Relaxed structures: P63/mmc BaAgSb(10-12) on P63/mmc GaSe(0001)

2 cells of BaAgSb(10-12) on 10 of GaSe(0001), with [1-210] along [5-4-10]; the film is strained by +4.2% and −2.7% in the plane and −0.2% along its normal. The learned potential PET-MAD placed the film on the substrate, for up to three pairs of terminations. DFT then relaxed up to 6 Å on each side of the interface, with the rest of the substrate held and the rest of the film rigid, and the same atoms of each slab alone.

The interface (32 Ag, 32 Ba, 60 Ga, 32 Sb and 60 Se atoms), relaxed in r2SCAN+rVV10:
216
Lattice="-1.8787 9.7623 0 -11.2725 -6.5082 0 0 0 60.48" pbc="T T F"
Se -11.274 -4.335 7.175
Se -7.516 -4.335 7.175
Se -9.395 -1.081 7.175
Se -5.637 -1.081 7.175
Se -1.88 -1.081 7.175
Se -11.274 2.173 7.175
Se -7.516 2.173 7.175
Se -3.759 2.173 7.175
Se -5.637 5.427 7.175
Se -1.88 5.427 7.175
Ga -9.396 -5.421 8.339
Ga -11.275 -2.167 8.339
Ga -7.517 -2.167 8.339
Ga -3.76 -2.167 8.339
Ga -9.396 1.087 8.339
Ga -5.638 1.087 8.339
Ga -1.881 1.087 8.339
Ga -7.517 4.342 8.339
Ga -3.76 4.341 8.339
Ga -1.881 7.596 8.339
Ga -9.393 -5.424 10.779
Ga -11.271 -2.17 10.779
Ga -7.514 -2.17 10.779
Ga -3.756 -2.17 10.779
Ga -9.393 1.085 10.779
Ga -5.635 1.084 10.779
Ga -1.878 1.085 10.779
Ga -7.514 4.339 10.779
Ga -3.756 4.339 10.779
Ga -1.878 7.593 10.779
Se -11.273 -4.339 11.941
Se -7.515 -4.339 11.941
Se -9.394 -1.085 11.941
Se -5.636 -1.085 11.941
Se -1.879 -1.085 11.941
Se -11.273 2.169 11.941
Se -7.515 2.169 11.941
Se -3.757 2.169 11.941
Se -5.636 5.423 11.941
Se -1.879 5.423 11.941
Se -9.394 -5.423 15.2
Se -11.273 -2.169 15.2
Se -7.515 -2.169 15.2
Se -3.757 -2.169 15.2
Se -9.394 1.085 15.2
Se -5.636 1.085 15.2
Se -1.879 1.085 15.2
Se -7.515 4.339 15.2
Se -3.757 4.339 15.2
Se -1.879 7.593 15.2
Ga -11.273 -4.339 16.36
Ga -7.515 -4.339 16.36
Ga -9.394 -1.085 16.36
Ga -5.636 -1.085 16.36
Ga -1.879 -1.085 16.36
Ga -11.273 2.169 16.36
Ga -7.515 2.169 16.36
Ga -3.757 2.169 16.36
Ga -5.636 5.423 16.36
Ga -1.879 5.423 16.36
Ga -11.273 -4.339 18.793
Ga -7.515 -4.339 18.793
Ga -9.394 -1.085 18.793
Ga -5.636 -1.085 18.793
Ga -1.879 -1.085 18.793
Ga -11.273 2.169 18.793
Ga -7.515 2.169 18.793
Ga -3.757 2.169 18.793
Ga -5.636 5.423 18.793
Ga -1.879 5.423 18.793
Se -9.394 -5.423 19.952
Se -11.273 -2.169 19.952
Se -7.515 -2.169 19.952
Se -3.757 -2.169 19.952
Se -9.394 1.085 19.952
Se -5.636 1.085 19.952
Se -1.879 1.085 19.952
Se -7.515 4.339 19.952
Se -3.757 4.339 19.952
Se -1.879 7.593 19.952
Se -11.273 -4.339 23.212
Se -7.515 -4.339 23.212
Se -9.394 -1.085 23.212
Se -5.636 -1.085 23.212
Se -1.879 -1.085 23.212
Se -11.273 2.169 23.212
Se -7.515 2.169 23.212
Se -3.757 2.169 23.212
Se -5.636 5.423 23.212
Se -1.879 5.423 23.212
Ga -11.269 -2.166 24.366
Ga -7.511 -2.166 24.385
Ga -3.76 -2.172 24.372
Ga -9.404 1.075 24.351
Ga -5.637 1.103 24.382
Ga -1.875 1.087 24.369
Ga -11.274 4.331 24.352
Ga -7.518 4.348 24.376
Ga -3.75 4.328 24.35
Ga -1.879 7.597 24.379
Ga -9.378 -5.398 26.769
Ga -11.267 -2.179 26.806
Ga -7.49 -2.151 26.845
Ga -3.785 -2.157 26.809
Ga -9.387 1.12 26.767
Ga -5.649 1.082 26.814
Ga -1.888 1.11 26.804
Ga -7.53 4.313 26.813
Ga -3.773 4.31 26.765
Ga -1.885 7.585 26.834
Se -5.624 5.411 27.945
Se -11.247 -4.347 27.971
Se -7.53 -4.335 27.993
Se -9.405 -1.064 27.998
Se -5.622 -1.061 28.019
Se -1.895 -1.069 27.979
Se -11.272 2.185 27.971
Se -7.544 2.169 27.989
Se -3.762 2.169 27.997
Se -1.884 5.398 27.973
Ag -1.109 5.065 30.835
Sb -5.463 -3.07 30.945
Ag -0.161 0.183 30.889
Ba -3.528 -0.241 31.103
Sb -6.26 1.823 31.101
Ba -4.459 4.68 31.142
Ba -8.938 -3.566 31.236
Ba -9.811 1.299 31.236
Ag -6.862 -0.799 31.833
Sb -1.192 2.539 31.77
Ag -7.784 4.086 31.822
Sb -2.058 7.418 31.816
Ag -3.273 2.271 33.682
Ag -4.13 7.165 33.744
Sb -8.851 -1.032 33.777
Sb -9.788 3.852 33.762
Ba -5.723 -3.113 34.384
Ba -0.104 0.152 34.365
Ba -6.694 1.765 34.441
Ba -1.042 5 34.353
Ag -9.254 -3.611 34.791
Sb -3.561 -0.3 34.822
Ag -10.22 1.272 34.773
Sb -4.507 4.585 34.825
Sb -11.05 -3.837 36.915
Ag -5.42 -0.576 36.916
Sb -11.989 1.044 36.915
Ag -6.359 4.305 36.916
Ba -8.922 -1.055 37.425
Ba -3.286 2.197 37.428
Ba -9.861 3.826 37.425
Ba -4.225 7.079 37.428
Sb -5.855 -3.149 37.939
Ag -0.215 0.096 37.937
Sb -6.794 1.732 37.939
Ag -1.154 4.977 37.937
Ag -7.72 -3.386 40.011
Sb -2.077 -0.139 40.009
Ag -8.659 1.495 40.011
Sb -3.017 4.742 40.009
Ba -11.222 -3.865 40.52
Ba -5.586 -0.612 40.522
Ba -12.161 1.016 40.52
Ba -6.525 4.269 40.522
Sb -9.094 -1.078 41.034
Ag -3.454 2.168 41.031
Sb -10.034 3.803 41.034
Ag -4.394 7.049 41.031
Ag -10.959 -1.314 43.105
Sb -5.316 1.933 43.103
Ag -11.898 3.567 43.105
Sb -6.256 6.814 43.103
Ba -7.886 -3.422 43.616
Ba -2.25 -0.166 43.614
Ba -8.825 1.459 43.616
Ba -3.189 4.715 43.614
Sb -11.394 -3.888 44.128
Ag -5.754 -0.642 44.125
Sb -12.334 0.994 44.128
Ag -6.694 4.239 44.125
Sb -7.617 -0.877 46.198
Ag -1.986 2.384 46.199
Sb -8.556 4.004 46.198
Ag -2.926 7.266 46.199
Ba -11.125 -1.35 46.71
Ba -5.489 1.905 46.708
Ba -12.064 3.531 46.71
Ba -6.428 6.786 46.708
Ag -8.054 -3.451 47.219
Sb -2.422 -0.189 47.222
Ag -8.994 1.43 47.219
Sb -3.361 4.692 47.222
Sb -9.919 -3.726 49.318
Ag -4.254 -0.446 49.284
Sb -10.858 1.155 49.318
Ag -5.193 4.435 49.284
Ba -2.109 2.346 49.715
Ba -3.048 7.228 49.715
Ba -7.779 -0.923 49.801
Ba -8.719 3.958 49.801
Ag -11.252 -1.422 50.396
Sb -5.567 1.863 50.353
Ag -12.192 3.459 50.396
Sb -6.506 6.744 50.353
Ag -6.613 -3.261 52.348
Ag -7.552 1.621 52.348
Sb -0.956 -0.045 52.485
Sb -1.896 4.836 52.485
Ba -4.591 -0.497 52.805
Ba -5.531 4.384 52.805
Ba -9.932 -3.797 53.021
Ba -10.871 1.084 53.021
Ag -2.255 2.251 53.021
Ag -3.194 7.132 53.021
Sb -8.011 -0.972 53.285
Sb -8.95 3.909 53.285

The strained slab of P63/mmc BaAgSb(10-12) alone (32 Ag, 32 Ba and 32 Sb atoms), relaxed in r2SCAN+rVV10:
96
Lattice="-1.8787 9.7623 0 -11.2725 -6.5082 0 0 0 35.84" pbc="T T F"
Sb -5.471 -3.061 6.707
Sb -6.411 1.82 6.707
Ag -0.076 0.217 6.882
Ag -1.016 5.098 6.882
Ba -3.591 -0.231 6.959
Ba -4.53 4.65 6.959
Ba -8.889 -3.561 7.213
Ba -9.829 1.32 7.213
Sb -1.23 2.534 7.53
Sb -2.169 7.416 7.53
Ag -6.877 -0.779 7.621
Ag -7.817 4.103 7.621
Ag -3.187 2.277 9.586
Ag -4.126 7.158 9.586
Sb -8.836 -1.032 9.656
Sb -9.775 3.849 9.656
Ba -5.704 -3.117 10.184
Ba -6.643 1.765 10.184
Ba -0.093 0.123 10.258
Ba -1.032 5.004 10.258
Ag -9.225 -3.612 10.694
Sb -3.553 -0.303 10.67
Ag -10.164 1.269 10.694
Sb -4.492 4.578 10.67
Sb -11.064 -3.846 12.765
Ag -5.434 -0.585 12.767
Sb -12.003 1.035 12.765
Ag -6.373 4.296 12.767
Ba -8.936 -1.064 13.276
Ba -3.3 2.188 13.278
Ba -9.876 3.817 13.276
Ba -4.239 7.069 13.278
Sb -5.869 -3.159 13.79
Ag -0.229 0.087 13.787
Sb -6.808 1.723 13.79
Ag -1.168 4.968 13.787
Ag -7.734 -3.395 15.861
Sb -2.091 -0.148 15.86
Ag -8.673 1.486 15.861
Sb -3.031 4.733 15.86
Ba -11.236 -3.874 16.37
Ba -5.6 -0.621 16.372
Ba -12.175 1.007 16.37
Ba -6.539 4.26 16.372
Sb -9.108 -1.087 16.884
Ag -3.469 2.159 16.881
Sb -10.048 3.794 16.884
Ag -4.408 7.04 16.881
Ag -10.973 -1.323 18.955
Sb -5.331 1.924 18.954
Ag -11.912 3.558 18.955
Sb -6.27 6.805 18.954
Ba -7.9 -3.431 19.466
Ba -2.264 -0.175 19.464
Ba -8.839 1.45 19.466
Ba -3.203 4.706 19.464
Sb -11.409 -3.897 19.978
Ag -5.769 -0.651 19.976
Sb -12.348 0.985 19.978
Ag -6.708 4.23 19.976
Sb -7.631 -0.886 22.048
Ag -2.001 2.375 22.049
Sb -8.57 3.995 22.048
Ag -2.94 7.257 22.049
Ba -11.139 -1.359 22.561
Ba -5.503 1.896 22.558
Ba -12.079 3.522 22.561
Ba -6.442 6.777 22.558
Ag -8.069 -3.461 23.07
Sb -2.436 -0.198 23.072
Ag -9.008 1.421 23.07
Sb -3.375 4.683 23.072
Ag -4.268 -0.455 25.134
Ag -5.207 4.426 25.134
Sb -9.933 -3.735 25.169
Sb -10.872 1.146 25.169
Ba -2.123 2.337 25.565
Ba -3.062 7.218 25.565
Ba -7.793 -0.932 25.651
Ba -8.733 3.949 25.651
Ag -11.266 -1.431 26.247
Sb -5.581 1.854 26.203
Ag -12.206 3.45 26.247
Sb -6.521 6.735 26.203
Ag -6.627 -3.27 28.198
Ag -7.566 1.611 28.198
Sb -0.97 -0.055 28.335
Sb -1.91 4.827 28.335
Ba -4.606 -0.506 28.655
Ba -5.545 4.375 28.655
Ba -9.946 -3.806 28.871
Ba -10.885 1.075 28.871
Ag -2.269 2.242 28.871
Ag -3.208 7.123 28.871
Sb -8.025 -0.981 29.135
Sb -8.964 3.9 29.135
